Relaxed structures: LiAgIn2Se4

The In and Ag atoms of LiAgIn2Se4 were arranged in different patterns on the sites that they share. All patterns used one cell of 16 atoms with 6 of these sites, and the atoms and the lattice relaxed.

LiAgIn2Se4 (C2), relaxed in r2SCAN:
{"group": "C2", "cell": {"a": 8.598, "b": 11.775, "c": 6.08, "beta": 134.99}, "sites": [["Ag", "2b", 0, 0.7501, 0.5], ["In", "2a", 0, 0.5, 0], ["In", "2b", 0, 0.25, 0.5], ["Li", "2a", 0, 0.9999, 0], ["Se", "4c", 0.2429, 0.1215, 0.992], ["Se", "4c", 0.249, 0.3785, 0.5061]]}

LiAgIn2Se4 (C2), relaxed in PBEsol:
{"group": "C2", "cell": {"a": 8.505, "b": 11.737, "c": 6.015, "beta": 134.98}, "sites": [["Ag", "2b", 0, 0.75, 0.5], ["In", "2a", 0, 0.5, 0], ["In", "2b", 0, 0.25, 0.5], ["Li", "2a", 0, 0.9999, 0], ["Se", "4c", 0.2443, 0.1221, 0.9983], ["Se", "4c", 0.2461, 0.8779, 0.4905]]}

LiAgIn2Se4 (Fmm2), relaxed in r2SCAN:
{"group": "Fmm2", "cell": {"a": 8.357, "b": 8.359, "c": 12.382}, "sites": [["Ag", "4a", 0, 0, 0.5], ["In", "8b", 0.25, 0.25, 0.25], ["Li", "4a", 0, 0, 0.9999], ["Se", "8c", 0, 0.2415, 0.8761], ["Se", "8d", 0.2414, 0, 0.1239]]}

LiAgIn2Se4 (Fmm2), relaxed in PBEsol:
{"group": "Fmm2", "cell": {"a": 8.312, "b": 8.316, "c": 12.215}, "sites": [["Ag", "4a", 0, 0, 0.5001], ["In", "8b", 0.25, 0.25, 0.25], ["Li", "4a", 0, 0, 0.9999], ["Se", "8c", 0, 0.2429, 0.8784], ["Se", "8d", 0.2427, 0, 0.1217]]}

LiAgIn2Se4 (Ama2), relaxed in PBEsol:
{"group": "Ama2", "cell": {"a": 8.494, "b": 8.463, "c": 11.882}, "sites": [["Ag", "4a", 0, 0, 0.4893], ["In", "4a", 0, 0, 0.0121], ["In", "4b", 0.25, 0.2209, 0.2525], ["Li", "4b", 0.25, 0.2509, 0.7457], ["Se", "4b", 0.25, 0.4781, 0.8725], ["Se", "4b", 0.25, 0.4941, 0.3742], ["Se", "8c", 0.0007, 0.2411, 0.6267]]}

LiAgIn2Se4 (Aem2), relaxed in PBEsol:
{"group": "Aem2", "cell": {"a": 8.495, "b": 8.476, "c": 11.869}, "sites": [["Ag", "4a", 0, 0, 0.0088], ["In", "4b", 0.5, 0, 0.4896], ["In", "4c", 0.2367, 0.25, 0.25], ["Li", "4c", 0.2447, 0.25, 0.7499], ["Se", "4c", 0.008, 0.25, 0.6307], ["Se", "4c", 0.497, 0.25, 0.6255], ["Se", "8d", 0.2455, 0.0054, 0.8728]]}
